Relaxed structures from a DFT study of the aqueous equilibrium [Ni(H2O)6]²⁺ + C8H4O4²⁻ ⇌ [Ni(C8H4O4)(H2O)5] + H2O; ligand, in any protonation state: phthalate

They can include metastable forms and fragments. Learned potentials proposed many of the starting structures.

A dissolved species (8 C, 14 H, 1 Ni and 9 O atoms, triplet), relaxed in B3LYP-D4 in a continuum of water:
32
pbc="F F F"
Ni 0.333 0.752 2.066
O -1.97 -1.266 -0.107
C -1.786 -0.318 -0.925
O -2.309 0.825 -0.834
C -0.872 -0.617 -2.098
C -1.412 -0.826 -3.371
C -0.586 -1.194 -4.438
C 0.788 -1.364 -4.238
C 1.334 -1.158 -2.969
C 0.517 -0.773 -1.899
C 1.109 -0.48 -0.549
O 0.554 0.478 0.081
O 2.077 -1.153 -0.114
H -2.489 -0.714 -3.526
H -1.02 -1.355 -5.429
H 1.433 -1.652 -5.071
H 2.408 -1.274 -2.806
O -0.743 -1.03 2.227
O 1.409 2.565 2.045
O 0.043 1.058 4.122
O 2.145 -0.252 2.398
O -1.405 1.834 1.565
H -1.273 -1.15 1.39
H -1.392 -1.012 2.947
H 2.324 2.451 1.738
H 1.02 3.22 1.442
H 0.173 1.984 4.384
H -0.841 0.823 4.449
H 2.278 -0.693 1.51
H 2.068 -0.971 3.046
H -2.104 1.775 2.235
H -1.811 1.487 0.728

A dissolved species (8 C, 12 H, 1 Ni and 8 O atoms, triplet), relaxed in B3LYP-D4 in a continuum of water:
29
pbc="F F F"
Ni 0.981 -1.533 -0.842
O -0.532 -1.246 0.558
C -1.468 -0.447 0.2
O -2.363 -0.744 -0.625
C -1.449 0.942 0.784
C -2.631 1.512 1.273
C -2.622 2.792 1.835
C -1.428 3.516 1.9
C -0.244 2.956 1.414
C -0.244 1.675 0.849
C 1.036 1.091 0.308
O 0.989 0.547 -0.852
O 2.065 1.132 1.02
H -3.56 0.938 1.228
H -3.548 3.223 2.222
H -1.417 4.521 2.331
H 0.69 3.522 1.456
O -0.46 -1.669 -2.358
O 2.425 -1.553 0.68
O 2.511 -1.638 -2.268
O 0.948 -3.624 -0.745
H -1.318 -1.432 -1.929
H -0.335 -1.017 -3.066
H 2.567 -0.604 0.916
H 3.282 -1.872 0.356
H 2.331 -2.25 -3
H 2.673 -0.777 -2.688
H 0.987 -3.962 0.164
H 0.134 -4 -1.121

A dissolved species (8 C, 14 H, 1 Ni and 9 O atoms, triplet), relaxed in B3LYP-D4 in a continuum of water:
32
pbc="F F F"
Ni 0.082 2.134 -0.526
O 0.077 -1.416 -2.214
C 0.685 -1.588 -1.123
O 1.844 -1.153 -0.864
C 0.007 -2.382 -0.023
C -0.087 -3.775 -0.12
C -0.63 -4.522 0.93
C -1.078 -3.882 2.09
C -0.985 -2.492 2.196
C -0.457 -1.735 1.143
C -0.418 -0.234 1.222
O -0.657 0.369 0.126
O -0.165 0.34 2.311
H 0.28 -4.279 -1.018
H -0.699 -5.609 0.843
H -1.503 -4.465 2.911
H -1.344 -1.982 3.093
O -1.867 2.903 -0.764
O 0.849 3.951 -1.255
O 2.047 1.449 -0.374
O -0.045 1.321 -2.461
O 0.089 2.845 1.443
H 0.657 1.631 -3.054
H 0.929 3.25 1.71
H 0.299 4.368 -1.938
H -1.989 3.792 -0.392
H 2.043 0.47 -0.565
H 2.392 1.536 0.528
H -2.133 2.977 -1.695
H 0.031 0.331 -2.454
H 1.729 3.86 -1.656
H 0.018 1.985 1.951

A dissolved species (8 C, 14 H, 1 Ni and 9 O atoms, triplet), relaxed in B3LYP-D4 in a continuum of water:
32
pbc="F F F"
Ni 0.078 0.544 2.158
O 1.203 1.713 -1.228
C 0.009 1.446 -1.553
O -0.993 2.149 -1.256
C -0.192 0.181 -2.364
C -0.468 0.259 -3.733
C -0.56 -0.905 -4.504
C -0.37 -2.157 -3.911
C -0.092 -2.244 -2.545
C -0.013 -1.085 -1.763
C 0.216 -1.171 -0.28
O -0.444 -0.33 0.413
O 1.009 -2.022 0.196
H -0.598 1.238 -4.202
H -0.777 -0.831 -5.572
H -0.442 -3.067 -4.512
H 0.045 -3.218 -2.07
O -1.702 -0.171 3.027
O 1.806 1.365 1.329
O 0.475 1.47 4.004
O 1.184 -1.151 2.71
O -0.92 2.283 1.506
H -1.624 -0.389 3.97
H -2.017 -0.985 2.6
H 2.552 0.747 1.361
H 1.64 1.537 0.36
H 1.272 1.12 4.435
H 0.635 2.424 3.914
H 1.185 -1.651 1.842
H 0.714 -1.718 3.341
H -1.839 2.31 1.813
H -0.973 2.312 0.515

A dissolved species with 12 outer waters (8 C, 38 H, 1 Ni and 21 O atoms, triplet), relaxed in B3LYP-D4 in a continuum of water:
68
pbc="F F F"
Ni 0.961 0.373 1.108
O -1.72 -1.473 -1.008
C -1.435 -0.6 -1.887
O -1.866 0.581 -1.88
C -0.549 -1.069 -3.019
C -1.129 -1.29 -4.273
C -0.373 -1.832 -5.317
C 0.969 -2.165 -5.112
C 1.556 -1.945 -3.864
C 0.811 -1.387 -2.816
C 1.483 -1.077 -1.511
O 1.084 -0.02 -0.919
O 2.389 -1.827 -1.07
H -2.184 -1.051 -4.427
H -0.838 -2.001 -6.291
H 1.562 -2.589 -5.926
H 2.608 -2.183 -3.7
O -0.332 -1.247 1.321
O 2.239 2.018 1.07
O 0.725 0.783 3.153
O 2.605 -0.918 1.446
O -0.595 1.646 0.538
H -0.822 -1.37 0.476
H -1.041 -1.096 1.991
H 3.192 1.775 1.039
H 2.067 2.696 0.373
H 0.365 1.699 3.292
H 0.086 0.193 3.581
H 2.684 -1.316 0.536
H 2.369 -1.69 2.023
H -1.339 1.724 1.185
H -1.002 1.337 -0.293
O 1.478 -4.187 0.159
H 1.88 -3.434 -0.322
H 0.556 -4.211 -0.195
O 1.907 -3.236 2.694
H 1.063 -3.136 3.16
H 1.668 -3.643 1.821
O 4.72 0.831 1.267
H 5.176 1.045 2.095
H 4.122 0.081 1.485
O -0.366 3.239 3.435
H -0.177 3.884 2.701
H -0.23 3.724 4.262
O 0.064 4.982 1.408
H 0.509 4.602 0.612
H -0.786 5.316 1.085
O 1.446 3.914 -0.719
H 2.072 4.501 -1.168
H 1.026 3.357 -1.429
O -3.931 -1.206 0.634
H -4.167 -0.276 0.418
H -3.158 -1.361 0.04
O -1.008 -4.096 -1.052
H -1.259 -3.137 -1.084
H -1.744 -4.53 -0.595
O -2.582 1.938 2.387
H -2.585 1.023 2.751
H -1.942 2.445 2.933
O -3.936 1.49 -0.165
H -3.207 1.197 -0.757
H -3.49 1.799 0.647
O 0.483 2.144 -2.502
H 0.802 1.377 -1.971
H -0.474 1.961 -2.536
O -2.522 -0.77 2.892
H -3.133 -1.009 2.141
H -2.802 -1.299 3.654
